Relaxed structures from a DFT study of a vacancy of Te in free-standing monolayer 2H-WTe2

They can include metastable forms and reference structures, such as a clean host or a free molecule. Learned potentials proposed many of the starting structures, and made any amorphous part.

A slab (Te71W36, charge -2, net moment 2 μB), relaxed in HSE06:
107
Lattice="21.1208 0 0 -10.5604 18.2912 0 0 0 20" pbc="T T F"
Te -0.002 2.034 8.043
Te 3.521 2.041 8.259
Te 7.038 2.034 8.339
Te 14.083 2.034 8.336
Te 17.603 2.043 8.267
Te -1.77 5.079 8.259
Te 1.766 5.073 8.268
Te 5.283 5.083 8.32
Te 15.836 5.083 8.32
Te -3.521 8.128 8.34
Te 0 8.143 8.297
Te 3.52 8.127 8.336
Te -1.762 11.182 8.34
Te 1.762 11.182 8.342
Te -7.043 14.228 8.337
Te -3.517 14.223 8.342
Te 0 14.227 8.339
Te 3.518 14.223 8.341
Te 7.042 14.227 8.338
Te 10.56 14.223 8.32
Te -8.809 17.273 8.265
Te -5.269 17.268 8.297
Te -1.756 17.274 8.34
Te 1.756 17.274 8.342
Te 5.269 17.269 8.297
Te 8.809 17.271 8.263
Te 10.561 2.035 8.351
Te 8.8 5.081 8.362
Te 12.32 5.081 8.365
Te 7.04 8.129 8.364
Te 10.56 8.129 8.366
Te 14.08 8.13 8.362
Te -5.283 11.177 8.351
Te 5.282 11.176 8.351
Te 8.8 11.178 8.363
Te 12.32 11.178 8.364
W -0.003 0.14 9.959
W -1.638 2.99 9.959
W 1.644 2.969 9.958
W 3.521 0.005 10.056
W 10.559 0.001 10.14
W 17.603 -0.001 10.057
W 8.796 3.041 10.146
W 12.326 3.039 10.146
W 5.251 3.055 10.102
W 15.865 3.056 10.102
W -0.008 6.096 10.057
W 3.514 6.073 10.102
W 7.025 6.086 10.145
W 14.096 6.09 10.145
W 17.609 6.069 10.102
W -5.273 9.146 10.146
W -1.744 9.141 10.12
W 1.746 9.137 10.12
W 5.269 9.145 10.146
W -7.036 12.204 10.146
W -3.52 12.193 10.14
W -0.002 12.198 10.135
W 3.522 12.194 10.14
W 7.035 12.201 10.146
W 10.56 12.212 10.145
W -1.757 15.242 10.135
W 1.758 15.24 10.135
W -5.279 15.259 10.12
W 5.278 15.259 10.121
W 8.819 15.263 10.102
W 12.301 15.262 10.102
W -3.533 18.28 10.12
W 3.534 18.283 10.121
W 10.559 6.099 10.159
W 8.802 9.146 10.159
W 12.319 9.144 10.159
Te 3.377 2.035 11.833
Te 17.746 2.037 11.826
Te -1.693 4.958 11.834
Te 1.689 4.951 11.823
Te -8.876 17.401 11.827
Te 8.875 17.398 11.83
Te 6.991 2.027 11.91
Te 10.561 2.028 11.94
Te 14.129 2.027 11.914
Te 5.241 5.058 11.92
Te 8.786 5.072 11.942
Te 12.334 5.072 11.94
Te 15.878 5.059 11.92
Te -3.492 8.091 11.91
Te 0 8.08 11.9
Te 3.491 8.089 11.914
Te 7.025 8.122 11.94
Te 14.095 8.122 11.942
Te -5.277 11.181 11.94
Te -1.757 11.165 11.925
Te 1.756 11.164 11.923
Te 5.276 11.18 11.94
Te 8.799 11.194 11.941
Te 12.321 11.194 11.94
Te -3.53 14.237 11.923
Te 0 14.227 11.932
Te 3.53 14.236 11.925
Te -7.061 14.272 11.912
Te 7.06 14.271 11.912
Te 10.56 14.271 11.92
Te -5.324 17.3 11.9
Te -1.774 17.279 11.925
Te 1.774 17.279 11.923
Te 5.323 17.3 11.9
Te 10.56 8.129 11.957

A slab (Te71W36, charge -2), relaxed in HSE06:
107
Lattice="21.1208 0 0 -10.5604 18.2912 0 0 0 20" pbc="T T F"
Te 0.063 2.019 7.989
Te 8.754 17.192 8.192
Te 3.506 2.099 8.31
Te -1.745 5.03 8.322
Te 1.792 5.101 8.303
Te 5.307 5.097 8.349
Te -0.001 8.145 8.325
Te -7.059 14.24 8.349
Te 10.552 14.21 8.34
Te -5.3 17.288 8.316
Te 5.235 17.251 8.291
Te 7.044 2.039 8.397
Te 10.572 2.038 8.386
Te 14.114 2.033 8.362
Te 8.817 5.083 8.4
Te 12.348 5.073 8.445
Te 15.875 5.064 8.371
Te -3.514 8.112 8.406
Te 3.53 8.132 8.363
Te 7.055 8.135 8.422
Te 10.576 8.124 8.402
Te 14.095 8.117 8.4
Te -5.287 11.176 8.383
Te -1.772 11.182 8.368
Te 1.753 11.182 8.393
Te 5.279 11.17 8.373
Te 8.804 11.168 8.382
Te 12.327 11.175 8.435
Te -3.541 14.235 8.409
Te -0.017 14.229 8.361
Te 3.499 14.211 8.352
Te 7.026 14.213 8.41
Te -8.908 17.333 8.399
Te -1.772 17.283 8.368
Te 1.749 17.276 8.41
Te 17.721 2.021 8.451
W 20.783 0.198 9.956
W 1.573 3.042 9.988
W 3.543 0.082 10.088
W -1.336 3.002 10.071
W 5.255 3.095 10.144
W 0.005 6.103 10.093
W 3.542 6.089 10.141
W 12.285 15.213 10.134
W 5.216 15.274 10.148
W 8.845 15.291 10.129
W 7.048 18.102 10.082
W 10.524 0.016 10.179
W 14.126 0.007 10.157
W 12.352 2.994 10.193
W 8.821 3.051 10.19
W 15.853 3.056 10.159
W -3.479 6.037 10.16
W 7.039 6.078 10.188
W 10.553 6.108 10.207
W 14.153 6.095 10.2
W 1.751 9.118 10.153
W 12.334 9.111 10.206
W -5.285 9.156 10.193
W -1.727 9.15 10.162
W 5.256 9.156 10.183
W 8.834 9.16 10.201
W -7.009 12.237 10.185
W -3.529 12.17 10.178
W -0.03 12.211 10.168
W 3.534 12.202 10.171
W 7.037 12.152 10.18
W 10.525 12.218 10.184
W 1.749 15.2 10.167
W -5.34 15.29 10.156
W -1.747 15.262 10.171
W -3.554 18.261 10.159
Te -8.994 17.471 11.716
Te 17.839 1.973 11.77
Te 6.996 2.027 11.937
Te 3.356 2.095 11.856
Te -1.64 4.966 11.925
Te 1.697 4.993 11.877
Te -3.483 8.092 11.941
Te 0.008 8.084 11.943
Te 1.75 11.166 11.936
Te -3.553 14.251 11.929
Te 7.045 14.265 11.899
Te 1.769 17.273 11.927
Te 10.568 2.025 11.992
Te 14.15 2.012 11.982
Te 15.915 5.039 11.989
Te 5.26 5.076 11.975
Te 8.798 5.072 11.995
Te 12.356 5.061 11.96
Te 3.497 8.097 11.958
Te 7.036 8.132 11.963
Te 10.571 8.128 12.011
Te 14.109 8.118 12.003
Te -5.28 11.188 11.991
Te -1.762 11.169 11.972
Te 5.27 11.178 11.985
Te 8.799 11.191 11.998
Te 12.326 11.199 11.952
Te -0.014 14.228 11.977
Te 3.516 14.225 11.972
Te -7.079 14.29 11.972
Te 10.549 14.269 11.966
Te -5.358 17.321 11.95
Te -1.791 17.283 11.973
Te 5.302 17.275 11.963
Te 8.817 17.346 11.964

A slab (Te71W36, charge +1, net moment 1 μB), relaxed in HSE06:
107
Lattice="21.1208 0 0 -10.5604 18.2912 0 0 0 20" pbc="T T F"
Te 0.002 2.033 7.998
Te 3.488 2.068 8.324
Te 17.637 2.069 8.339
Te -1.772 5.028 8.335
Te 1.774 5.036 8.325
Te 0.003 8.128 8.337
Te -8.851 17.29 8.333
Te -5.281 17.278 8.337
Te 5.281 17.275 8.333
Te 8.85 17.288 8.337
Te 7.031 2.042 8.372
Te 10.562 2.041 8.392
Te 14.089 2.038 8.373
Te 5.291 5.087 8.36
Te 8.801 5.082 8.399
Te 12.32 5.085 8.402
Te 15.837 5.084 8.357
Te -3.524 8.119 8.375
Te 3.523 8.118 8.372
Te 7.042 8.13 8.399
Te 10.561 8.13 8.405
Te 14.078 8.126 8.402
Te -5.286 11.175 8.391
Te -1.765 11.172 8.378
Te 1.761 11.174 8.378
Te 5.288 11.175 8.392
Te 8.803 11.176 8.402
Te 12.316 11.178 8.401
Te -7.052 14.229 8.375
Te -3.527 14.226 8.378
Te 0 14.227 8.376
Te 3.524 14.224 8.379
Te 7.049 14.231 8.374
Te 10.562 14.221 8.357
Te -1.763 17.278 8.377
Te 1.76 17.28 8.379
W 0 0.273 10.03
W -1.521 2.911 10.032
W 1.539 2.921 10.017
W 3.489 0.018 10.096
W 17.624 0.013 10.099
W 5.248 3.066 10.149
W -0.001 6.063 10.096
W 3.519 6.062 10.15
W 7.017 0.006 10.16
W 10.556 0.004 10.178
W 14.109 -0.002 10.161
W 8.787 3.043 10.187
W 12.339 3.046 10.187
W 15.862 3.069 10.155
W 7.03 6.091 10.189
W 10.557 6.098 10.202
W 14.102 6.081 10.191
W 17.601 6.063 10.152
W -5.273 9.137 10.187
W -1.748 9.119 10.161
W 1.753 9.123 10.161
W 5.268 9.137 10.187
W 8.8 9.143 10.201
W 12.322 9.147 10.201
W -7.044 12.204 10.187
W -3.521 12.194 10.178
W -0.003 12.191 10.172
W 3.522 12.189 10.178
W 7.046 12.211 10.187
W 10.558 12.219 10.19
W -1.765 15.242 10.172
W 1.765 15.246 10.172
W -5.297 15.266 10.161
W 5.292 15.267 10.161
W 8.83 15.252 10.154
W 12.29 15.261 10.152
Te 3.362 2.042 11.869
Te 17.756 2.04 11.87
Te -1.685 4.94 11.874
Te 1.689 4.94 11.869
Te 0.003 8.064 11.941
Te -5.336 17.311 11.94
Te 5.333 17.305 11.946
Te -8.885 17.412 11.873
Te 8.886 17.405 11.87
Te 6.99 2.032 11.962
Te 10.561 2.032 11.978
Te 14.127 2.026 11.966
Te 5.252 5.065 11.975
Te 8.788 5.072 11.989
Te 12.331 5.074 11.988
Te 15.874 5.064 11.983
Te -3.494 8.09 11.963
Te 3.494 8.087 11.963
Te 7.026 8.124 11.989
Te 10.561 8.13 12.002
Te 14.093 8.121 11.988
Te -5.278 11.18 11.98
Te -1.758 11.157 11.963
Te 1.755 11.158 11.963
Te 5.28 11.179 11.979
Te 8.799 11.191 11.988
Te 12.319 11.194 11.989
Te -3.537 14.24 11.964
Te 0 14.227 11.968
Te 3.534 14.236 11.963
Te -7.062 14.269 11.962
Te 7.059 14.27 11.965
Te 10.562 14.264 11.983
Te -1.78 17.281 11.963
Te 1.775 17.283 11.962

A slab (Te71W36), relaxed in HSE06:
107
Lattice="21.1208 0 0 -10.5604 18.2912 0 0 0 20" pbc="T T F"
Te 0 2.033 8
Te 3.483 2.068 8.324
Te 17.636 2.068 8.324
Te -1.775 5.031 8.324
Te 1.772 5.032 8.323
Te 15.832 5.085 8.349
Te -0.001 8.127 8.327
Te 10.559 14.217 8.349
Te -8.851 17.287 8.324
Te -5.283 17.276 8.327
Te 5.281 17.276 8.327
Te 8.849 17.288 8.324
Te 7.031 2.041 8.372
Te 10.559 2.039 8.378
Te 14.088 2.041 8.373
Te 5.286 5.085 8.351
Te 8.8 5.083 8.398
Te 12.318 5.083 8.397
Te -3.524 8.117 8.37
Te 3.522 8.117 8.372
Te 7.042 8.128 8.398
Te 10.559 8.129 8.391
Te 14.076 8.128 8.397
Te -5.288 11.174 8.377
Te -1.764 11.174 8.374
Te 1.763 11.174 8.374
Te 5.285 11.174 8.378
Te 8.801 11.175 8.397
Te 12.317 11.175 8.397
Te -7.053 14.229 8.371
Te -3.526 14.225 8.374
Te -0.001 14.226 8.363
Te 3.524 14.225 8.375
Te 7.051 14.229 8.372
Te -1.762 17.279 8.375
Te 1.761 17.279 8.375
W 0 0.259 10.019
W -1.536 2.919 10.019
W 1.535 2.919 10.019
W 3.49 0.016 10.089
W 17.628 0.016 10.088
W 5.245 3.069 10.145
W 15.874 3.07 10.144
W -0.001 6.063 10.089
W 3.52 6.057 10.144
W 17.598 6.057 10.143
W 8.836 15.261 10.144
W 12.284 15.26 10.143
W 7.009 -0.001 10.154
W 10.56 0.01 10.171
W 14.11 -0.002 10.154
W 8.794 3.04 10.18
W 12.324 3.041 10.179
W 7.019 6.085 10.182
W 10.56 6.106 10.194
W 14.099 6.084 10.181
W -5.271 9.144 10.178
W -1.746 9.119 10.152
W 1.744 9.12 10.153
W 5.27 9.144 10.179
W 8.807 9.141 10.194
W 12.311 9.141 10.193
W -7.037 12.202 10.178
W -3.53 12.189 10.169
W -0.001 12.198 10.164
W 3.528 12.188 10.17
W 7.035 12.202 10.179
W 10.559 12.217 10.181
W -1.757 15.24 10.164
W 1.755 15.24 10.164
W -5.295 15.269 10.153
W 5.294 15.27 10.154
Te 3.362 2.038 11.864
Te 6.991 2.03 11.95
Te 14.128 2.03 11.949
Te 17.757 2.039 11.863
Te -1.69 4.942 11.863
Te 1.686 4.942 11.864
Te -3.495 8.088 11.949
Te -0.001 8.063 11.935
Te 3.493 8.088 11.95
Te -1.758 11.159 11.95
Te -7.063 14.269 11.949
Te 7.062 14.269 11.949
Te -5.338 17.307 11.936
Te 5.337 17.308 11.936
Te -8.886 17.406 11.863
Te 8.884 17.407 11.863
Te 10.559 2.029 11.977
Te 5.248 5.063 11.972
Te 8.788 5.073 11.976
Te 12.331 5.073 11.976
Te 15.87 5.063 11.972
Te 7.027 8.123 11.976
Te 10.56 8.129 12
Te 14.092 8.123 11.975
Te -5.279 11.179 11.976
Te 1.756 11.159 11.951
Te 5.277 11.179 11.977
Te 8.798 11.191 11.976
Te 12.321 11.191 11.975
Te -3.536 14.238 11.95
Te -0.001 14.226 11.966
Te 3.534 14.238 11.951
Te 10.56 14.261 11.973
Te -1.779 17.281 11.951
Te 1.777 17.281 11.951

A slab (Te71W36), relaxed in HSE06:
107
Lattice="21.1208 0 0 -10.5604 18.2912 0 0 0 20" pbc="T T F"
Te 7.208 1.945 8.115
Te 17.563 1.947 8.099
Te -0.014 8.242 8.13
Te 3.53 8.315 8.115
Te -5.188 17.204 8.129
Te 8.709 17.285 8.098
Te 3.698 1.873 8.193
Te 10.614 2.018 8.194
Te 14.093 2.031 8.217
Te 8.773 5.06 8.217
Te 12.319 5.083 8.198
Te 15.858 5.05 8.2
Te 1.713 5.313 8.192
Te -3.496 8.091 8.222
Te 7.01 8.114 8.219
Te 10.549 8.121 8.207
Te 14.087 8.116 8.219
Te -5.295 11.168 8.193
Te -1.775 11.195 8.207
Te 1.75 11.232 8.222
Te 5.297 11.229 8.193
Te 8.803 11.174 8.197
Te 12.313 11.188 8.219
Te -3.512 14.202 8.209
Te 0.013 14.232 8.173
Te 3.514 14.238 8.192
Te 7.046 14.236 8.219
Te -7.06 14.263 8.22
Te 10.544 14.256 8.2
Te -1.716 17.236 8.22
Te 1.77 17.262 8.193
Te 5.241 17.251 8.193
Te -1.685 4.886 8.34
Te 5.156 5.007 8.293
Te -8.93 17.435 8.34
W 20.666 0.124 10
Te 0.675 2.421 10.002
W 19.241 2.59 10
W 5.542 2.815 10
W 8.85 2.998 10
W 15.895 3.007 10
W 12.333 3.058 10
W 3.092 3.817 10
W 17.59 6.036 10
W 6.989 6.064 10
W 10.55 6.083 10
W 14.088 6.06 10
W -0.019 6.324 10
W 3.452 6.438 10
W -5.266 9.145 10
W 8.786 9.143 10
W 12.309 9.137 10
W -1.727 9.163 10
W 1.752 9.185 10
W 5.261 9.213 10
W -7.031 12.206 10
W -3.547 12.176 10
W -0.023 12.245 10
W 3.539 12.234 10
W 7.057 12.197 10
W 10.533 12.217 10
W -1.725 15.196 10
W 1.754 15.236 10
W 5.261 15.242 10
W -5.249 15.261 10
W 8.794 15.311 10
W 12.267 15.26 10
W -6.851 18.157 10
W -3.488 18.26 10
W 0.044 18.284 10
W 3.513 18.275 10
W 7.005 18.269 10
Te -1.685 4.886 11.66
Te 5.156 5.007 11.707
Te -8.93 17.434 11.659
Te 3.698 1.872 11.808
Te 10.614 2.018 11.806
Te 14.093 2.031 11.783
Te 8.773 5.06 11.783
Te 12.319 5.083 11.802
Te 15.858 5.05 11.8
Te 1.713 5.313 11.809
Te -3.497 8.091 11.778
Te 7.01 8.114 11.781
Te 10.549 8.121 11.793
Te 14.087 8.116 11.781
Te -5.295 11.168 11.806
Te -1.775 11.195 11.793
Te 1.75 11.233 11.778
Te 5.297 11.229 11.807
Te 8.803 11.174 11.803
Te 12.313 11.188 11.78
Te -3.512 14.202 11.791
Te 0.012 14.232 11.826
Te 3.514 14.238 11.808
Te 7.046 14.236 11.781
Te -7.06 14.263 11.78
Te 10.544 14.256 11.8
Te -1.716 17.236 11.779
Te 1.769 17.262 11.806
Te 5.241 17.251 11.807
Te 7.208 1.945 11.884
Te 17.563 1.946 11.901
Te -0.014 8.242 11.87
Te 3.53 8.316 11.885
Te -5.188 17.204 11.871
Te 8.709 17.285 11.902

A slab (Te71W36, charge -1, net moment 1 μB), relaxed in HSE06:
107
Lattice="21.1208 0 0 -10.5604 18.2912 0 0 0 20" pbc="T T F"
Te 0.029 2.012 8.01
Te 3.489 2.067 8.321
Te 17.659 2.061 8.346
Te -1.757 5.019 8.341
Te 1.778 5.091 8.266
Te 5.289 5.089 8.34
Te -0.006 8.142 8.318
Te 10.558 14.212 8.337
Te -8.842 17.279 8.314
Te -5.287 17.279 8.319
Te 5.267 17.274 8.319
Te 8.799 17.253 8.264
Te 7.034 2.038 8.363
Te 10.563 2.039 8.378
Te 14.095 2.039 8.37
Te 8.803 5.081 8.396
Te 12.327 5.079 8.399
Te 15.846 5.077 8.356
Te -3.519 8.112 8.369
Te 3.524 8.129 8.365
Te 7.045 8.131 8.385
Te 10.565 8.126 8.388
Te 14.084 8.123 8.398
Te -5.285 11.171 8.376
Te -1.767 11.18 8.371
Te 1.758 11.183 8.364
Te 5.282 11.176 8.366
Te 8.8 11.171 8.384
Te 12.321 11.173 8.394
Te -7.048 14.227 8.362
Te -3.529 14.228 8.373
Te -0.006 14.23 8.359
Te 3.515 14.225 8.363
Te 7.041 14.222 8.364
Te -1.766 17.281 8.374
Te 1.755 17.28 8.373
W -0.099 0.173 9.976
W -1.485 2.9 10.041
W 1.545 3.052 9.981
W 3.501 0.007 10.086
W 7.005 -0.001 10.15
W 5.26 3.076 10.131
W 15.875 3.062 10.146
W 0.025 6.09 10.081
W 3.51 6.063 10.126
W 17.607 6.059 10.145
W -1.746 9.128 10.149
W 1.74 9.136 10.142
W 12.286 15.245 10.128
W -5.296 15.273 10.149
W 5.279 15.265 10.142
W 8.826 15.266 10.124
W 7.06 18.272 10.082
W 10.556 0.01 10.168
W 8.794 3.036 10.175
W 12.331 3.035 10.179
W 7.02 6.094 10.171
W 10.564 6.103 10.19
W 14.109 6.081 10.183
W -5.266 9.143 10.178
W 8.807 9.141 10.184
W 12.317 9.138 10.189
W 5.277 9.151 10.168
W -7.033 12.204 10.173
W -3.531 12.192 10.167
W -0.002 12.203 10.158
W 3.524 12.192 10.16
W 7.033 12.193 10.167
W 10.552 12.211 10.17
W -1.76 15.242 10.162
W 1.752 15.238 10.159
W 3.543 18.288 10.15
Te 3.342 2.069 11.82
Te -8.919 17.404 11.822
Te 6.986 2.032 11.945
Te 17.773 2.02 11.855
Te -1.662 4.943 11.859
Te 1.691 4.985 11.884
Te -3.488 8.089 11.949
Te 0.002 8.079 11.928
Te 3.495 8.094 11.929
Te -1.758 11.165 11.946
Te 1.756 11.165 11.944
Te -3.54 14.242 11.947
Te 3.53 14.236 11.945
Te -7.067 14.272 11.943
Te 7.059 14.265 11.928
Te -5.342 17.31 11.936
Te -1.784 17.283 11.947
Te 1.772 17.279 11.947
Te 5.326 17.298 11.929
Te 8.853 17.38 11.88
Te 10.559 2.03 11.973
Te 14.132 2.024 11.951
Te 5.245 5.068 11.954
Te 8.786 5.073 11.966
Te 12.336 5.07 11.973
Te 15.884 5.056 11.972
Te 7.028 8.126 11.968
Te 10.561 8.129 11.99
Te 14.097 8.121 11.973
Te -5.279 11.179 11.972
Te 5.275 11.181 11.966
Te 8.796 11.19 11.967
Te 12.319 11.193 11.965
Te -0.004 14.228 11.961
Te 10.554 14.261 11.952

A slab (Te71W36, charge -1, net moment 1 μB), relaxed in HSE06:
107
Lattice="21.1208 0 0 -10.5604 18.2912 0 0 0 20" pbc="T T F"
Te -0.005 2.069 8.008
Te 3.537 2.044 8.267
Te 17.58 2.043 8.263
Te -1.777 5.047 8.311
Te 1.775 5.034 8.324
Te 5.291 5.086 8.341
Te 15.827 5.087 8.336
Te 0.001 8.123 8.32
Te -8.85 17.309 8.34
Te -5.271 17.265 8.317
Te 5.274 17.265 8.319
Te 8.857 17.313 8.347
Te 7.042 2.037 8.366
Te 10.56 2.036 8.367
Te 14.076 2.036 8.364
Te 8.804 5.086 8.386
Te 12.314 5.086 8.385
Te -3.523 8.125 8.362
Te 3.522 8.122 8.364
Te 7.042 8.133 8.398
Te 10.559 8.137 8.39
Te 14.076 8.135 8.395
Te -5.288 11.179 8.377
Te -1.762 11.171 8.374
Te 1.763 11.17 8.376
Te 5.288 11.178 8.38
Te 8.803 11.186 8.401
Te 12.317 11.186 8.399
Te -7.054 14.237 8.371
Te -3.521 14.22 8.372
Te 0.001 14.22 8.36
Te 3.523 14.22 8.374
Te 7.054 14.238 8.371
Te 10.56 14.235 8.357
Te -1.756 17.272 8.364
Te 1.757 17.272 8.365
W 0.017 0.314 10.04
W -1.661 2.884 9.974
W 1.652 2.856 9.984
W 3.528 0.026 10.08
W 17.595 0.029 10.081
W 5.245 3.058 10.127
W 15.873 3.061 10.123
W -0.004 6.076 10.086
W 3.534 6.067 10.132
W 17.586 6.067 10.127
W -1.742 9.118 10.149
W -5.287 15.265 10.15
W 8.83 15.267 10.147
W 12.291 15.27 10.146
W -3.538 18.28 10.143
W 3.54 18.28 10.143
W 10.561 0.006 10.161
W 8.804 3.044 10.168
W 12.316 3.044 10.167
W 7.028 6.081 10.173
W 10.56 6.107 10.185
W 14.091 6.083 10.17
W -5.268 9.149 10.174
W 1.742 9.117 10.151
W 5.265 9.148 10.177
W 8.808 9.147 10.192
W 12.312 9.148 10.19
W -7.035 12.21 10.179
W -3.527 12.187 10.168
W 0 12.196 10.163
W 3.528 12.187 10.17
W 7.034 12.211 10.181
W 10.561 12.229 10.184
W -1.752 15.238 10.159
W 1.753 15.238 10.16
W 5.29 15.266 10.151
Te -1.708 4.916 11.823
Te 1.702 4.907 11.819
Te 3.403 2.02 11.885
Te 6.997 2.029 11.93
Te 14.124 2.031 11.928
Te 17.719 2.029 11.878
Te -3.494 8.084 11.942
Te -0.001 8.058 11.936
Te 3.492 8.084 11.947
Te -1.756 11.154 11.948
Te 1.756 11.154 11.949
Te -3.53 14.235 11.947
Te 3.531 14.237 11.948
Te -7.059 14.276 11.949
Te -5.322 17.303 11.929
Te -1.773 17.279 11.945
Te 1.774 17.28 11.945
Te 5.324 17.305 11.93
Te -8.868 17.43 11.86
Te 8.88 17.434 11.852
Te 10.561 2.028 11.967
Te 5.252 5.057 11.956
Te 8.792 5.072 11.969
Te 12.329 5.073 11.967
Te 15.867 5.059 11.952
Te 7.027 8.121 11.967
Te 10.56 8.131 11.992
Te 14.093 8.122 11.965
Te -5.278 11.18 11.973
Te 5.278 11.18 11.976
Te 8.799 11.198 11.974
Te 12.322 11.198 11.974
Te 0 14.223 11.963
Te 7.06 14.277 11.952
Te 10.561 14.279 11.973

A slab (Te71W36, charge -2), relaxed in HSE06:
107
Lattice="21.1208 0 0 -10.5604 18.2912 0 0 0 20" pbc="T T F"
Te 0.041 2.057 8.002
Te 17.585 2.027 8.289
Te 3.547 2.066 8.267
Te 1.803 5.087 8.268
Te 5.312 5.099 8.331
Te -0.006 8.128 8.315
Te -5.285 17.271 8.315
Te 5.248 17.257 8.33
Te 8.787 17.265 8.29
Te 7.046 2.037 8.368
Te 10.563 2.037 8.382
Te 14.08 2.034 8.376
Te -1.746 4.964 8.403
Te 8.816 5.087 8.396
Te 12.331 5.084 8.402
Te 15.853 5.071 8.376
Te -3.514 8.11 8.371
Te 3.527 8.132 8.368
Te 7.053 8.14 8.396
Te 10.572 8.136 8.407
Te 14.092 8.127 8.42
Te -5.287 11.174 8.395
Te -1.769 11.167 8.389
Te 1.756 11.173 8.37
Te 5.285 11.178 8.382
Te 8.808 11.186 8.403
Te 12.323 11.19 8.419
Te -7.054 14.242 8.371
Te -3.534 14.225 8.389
Te -0.012 14.22 8.366
Te 3.506 14.214 8.37
Te 7.041 14.226 8.376
Te 10.558 14.243 8.376
Te -8.895 17.346 8.403
Te -1.766 17.274 8.37
Te 1.742 17.269 8.37
W 1.666 2.992 9.935
W 20.882 0.293 10.036
W 19.494 2.696 10.036
W 3.558 0.068 10.084
W 15.873 3.032 10.149
W 5.261 3.081 10.122
W 0.077 6.096 10.084
W 3.539 6.064 10.122
W 1.733 9.128 10.147
W 8.801 15.279 10.149
W -3.549 18.276 10.147
W 7.023 18.282 10.09
W 10.551 0.002 10.169
W 8.801 3.043 10.176
W 12.324 3.041 10.183
W 7.039 6.096 10.174
W 10.571 6.103 10.198
W 14.104 6.074 10.194
W 17.604 6.077 10.154
W -5.248 9.143 10.194
W -1.744 9.108 10.161
W 5.276 9.149 10.176
W 12.324 9.148 10.206
W 8.81 9.152 10.198
W -7.027 12.223 10.193
W -3.531 12.188 10.181
W 0.001 12.195 10.167
W 3.517 12.185 10.169
W 7.035 12.201 10.183
W 10.552 12.227 10.194
W -1.759 15.243 10.167
W 1.744 15.234 10.164
W 5.266 15.246 10.152
W -5.305 15.275 10.16
W 12.305 15.257 10.154
W 3.516 18.278 10.152
Te -1.651 4.861 11.789
Te -8.936 17.481 11.789
Te 6.988 2.031 11.934
Te 17.698 1.974 11.931
Te 3.378 2.075 11.853
Te 1.726 4.936 11.853
Te 0.008 8.06 11.943
Te 3.492 8.085 11.934
Te -5.337 17.317 11.943
Te 5.298 17.285 11.929
Te 8.798 17.389 11.93
Te 10.556 2.026 11.973
Te 14.117 2.017 11.95
Te 15.892 5.044 11.969
Te 5.262 5.071 11.951
Te 8.793 5.074 11.974
Te 12.336 5.069 11.985
Te -3.479 8.081 11.974
Te 7.03 8.127 11.974
Te 10.565 8.132 11.998
Te 14.106 8.12 11.981
Te -5.275 11.181 11.987
Te -1.755 11.152 11.952
Te 1.753 11.152 11.952
Te 5.272 11.177 11.973
Te 8.797 11.198 11.985
Te 12.324 11.205 11.981
Te -3.54 14.244 11.952
Te -0.009 14.222 11.966
Te 3.515 14.226 11.954
Te -7.062 14.287 11.974
Te 7.045 14.265 11.951
Te 10.554 14.29 11.968
Te -1.786 17.283 11.952
Te 1.757 17.271 11.954

A slab (Te71W36, charge +2), relaxed in rev-vdW-DF2:
107
Lattice="21.2486 0 0 -10.6243 18.4018 0 0 0 20" pbc="T T F"
Te 7.234 1.961 8.071
Te 17.699 1.99 8.082
Te -0.014 8.282 8.109
Te 3.545 8.351 8.071
Te -5.23 17.316 8.109
Te 8.802 17.4 8.082
Te 3.693 1.906 8.152
Te 10.668 2.042 8.186
Te 14.182 2.047 8.194
Te 8.834 5.095 8.187
Te 12.394 5.117 8.169
Te 15.942 5.084 8.175
Te 1.727 5.313 8.151
Te -3.538 8.151 8.183
Te 7.059 8.169 8.187
Te 10.612 8.171 8.189
Te 14.168 8.167 8.196
Te -5.335 11.232 8.163
Te 8.857 11.242 8.169
Te -1.797 11.251 8.192
Te 1.759 11.292 8.199
Te 5.332 11.285 8.186
Te 12.386 11.253 8.196
Te -7.105 14.329 8.183
Te -3.55 14.288 8.192
Te 0.005 14.316 8.158
Te 3.539 14.326 8.173
Te 7.093 14.326 8.194
Te 10.603 14.331 8.176
Te -1.736 17.346 8.199
Te 1.782 17.371 8.173
Te 5.298 17.372 8.184
Te -1.718 4.972 8.312
Te 5.202 5.047 8.289
Te -8.948 17.495 8.312
W 17.719 0.007 10
W 20.853 0.12 10
Te 0.707 2.453 10.002
W 19.384 2.664 10
W 5.59 2.799 10
W 8.862 3.034 10
W 16.001 3.031 10
W 12.415 3.089 10
W 3.148 3.863 10
W 7.063 6.122 10
W 10.617 6.113 10
W 14.168 6.1 9.999
W 17.669 6.11 10
W 0.006 6.355 10
W 3.448 6.508 10
W -5.298 9.206 9.999
W -1.756 9.185 10
W 1.765 9.213 10
W 5.288 9.225 10
W 8.832 9.205 10
W 12.384 9.195 9.999
W -3.587 12.241 9.999
W -7.071 12.278 9.999
W -0.027 12.305 10
W 3.555 12.301 10
W 7.112 12.274 10
W 10.596 12.286 9.999
W -1.752 15.293 10
W 1.764 15.331 10
W 5.305 15.335 10
W 12.356 15.314 10
W -5.319 15.355 10
W 8.854 15.409 10
W -6.889 18.295 10
W -3.533 18.391 10
W 0.036 18.397 10
W 3.538 18.395 10
Te -1.719 4.972 11.688
Te 5.202 5.047 11.712
Te -8.949 17.494 11.688
Te 3.694 1.906 11.849
Te 10.669 2.042 11.813
Te 14.182 2.047 11.806
Te 8.834 5.096 11.812
Te 12.394 5.117 11.83
Te 15.942 5.084 11.824
Te 1.727 5.314 11.85
Te -3.538 8.151 11.816
Te 7.059 8.17 11.813
Te 10.612 8.171 11.81
Te 14.168 8.167 11.803
Te -5.335 11.232 11.836
Te 8.858 11.242 11.83
Te -1.797 11.251 11.807
Te 1.759 11.293 11.8
Te 5.332 11.285 11.813
Te 12.386 11.253 11.803
Te -7.105 14.329 11.816
Te -3.55 14.287 11.807
Te 0.005 14.316 11.841
Te 3.539 14.326 11.826
Te 7.093 14.326 11.806
Te 10.603 14.331 11.824
Te -1.736 17.346 11.8
Te 1.782 17.371 11.827
Te 5.298 17.372 11.816
Te 7.234 1.961 11.929
Te 17.699 1.99 11.917
Te -0.014 8.283 11.891
Te 3.545 8.352 11.929
Te -5.229 17.315 11.891
Te 8.801 17.4 11.917
